Relaxed structures from a DFT study of aniline adsorbed on bare C54-TiSi2(001)

They can include metastable forms and reference structures, such as a clean host or a free molecule. Learned potentials proposed many of the starting structures, and made any amorphous part.

A slab (64 Si and 32 Ti atoms), relaxed in vdW-DF2 with the first 48 atoms held:
96
Lattice="12.8861 0 0 -1.8106 12.8293 0 0 0 27.729" pbc="T T F"
Si 5.096 0.261 5.135
Ti 2.303 0.802 5.135
Si 12.396 1.342 5.135
Si 9.702 1.865 5.135
Ti 6.909 2.405 5.135
Si 4.116 2.946 5.135
Si 1.421 3.468 5.135
Ti 11.515 4.009 5.135
Si 8.722 4.55 5.135
Si 6.028 5.072 5.135
Ti 3.235 5.613 5.135
Si 0.442 6.154 5.135
Si 10.634 6.676 5.135
Ti 7.841 7.217 5.135
Si 5.048 7.757 5.135
Si 2.354 8.28 5.135
Ti -0.44 8.82 5.135
Si 9.654 9.361 5.135
Si 6.959 9.883 5.135
Ti 4.166 10.424 5.135
Si 1.373 10.964 5.135
Si -1.321 11.486 5.135
Ti 8.773 12.027 5.135
Si 5.979 12.568 5.135
Ti 0 0 7.319
Si 10.093 0.541 7.319
Si 7.399 1.063 7.319
Ti 4.606 1.604 7.319
Si 1.813 2.144 7.319
Si 12.005 2.666 7.319
Ti 9.212 3.207 7.319
Si 6.419 3.749 7.319
Si 3.725 4.27 7.319
Ti 0.931 4.811 7.319
Si 11.025 5.352 7.319
Si 8.331 5.873 7.319
Ti 5.538 6.415 7.319
Si 2.745 6.956 7.319
Si 0.05 7.478 7.319
Ti 10.144 8.019 7.319
Si 7.35 8.559 7.319
Si 4.656 9.081 7.319
Ti 1.864 9.622 7.319
Si -0.929 10.163 7.319
Si 9.262 10.685 7.319
Ti 6.469 11.226 7.319
Si 3.677 11.766 7.319
Si 0.982 12.288 7.319
Si 11.097 9.042 9.417
Si 8.276 2.173 9.477
Si 5.566 2.597 9.506
Si 10.184 4.191 9.492
Si 4.676 5.32 9.487
Si 1.743 5.926 9.474
Si 9.204 6.98 9.477
Ti 3.698 7.997 9.52
Si 0.876 8.655 9.499
Si 5.575 10.168 9.484
Si 2.866 10.634 9.521
Si 10.265 11.627 9.451
Si 7.333 12.299 9.463
Ti 4.648 12.827 9.54
Si 3.601 0.582 9.551
Si 0.982 1.024 9.569
Ti 11.1 1.564 9.554
Ti 2.763 3.236 9.62
Si -0.002 3.815 9.564
Ti 7.354 4.83 9.56
Ti 11.959 6.404 9.553
Si 6.44 7.48 9.58
Ti 8.31 9.641 9.596
Ti 0.017 11.275 9.561
Si 3.232 5.786 11.384
Si 8.86 12.002 11.415
Ti 8.723 0.809 11.582
Si 7.985 3.303 11.648
Ti 5.164 3.971 11.631
Ti 9.548 5.525 11.554
Ti 1.163 7.334 11.587
Ti 5.988 8.987 11.641
Ti 10.853 10.115 11.631
Ti 2.467 12.013 11.617
Ti 0.505 2.469 11.668
Si 10.518 3.027 11.654
Si 8.675 7.929 11.652
Si 3.18 9.396 11.667
Si 0.781 9.941 11.738
Si -1.515 12.671 11.742
Si 5.992 1.48 11.776
Si 3.428 1.638 11.814
Si 6.551 6.408 11.791
Si -0.599 4.878 11.879
Si 11.522 7.051 12.221
Si 4.955 12.129 12.225
Si 2.64 3.699 12.529
Si 8.269 10.01 12.641
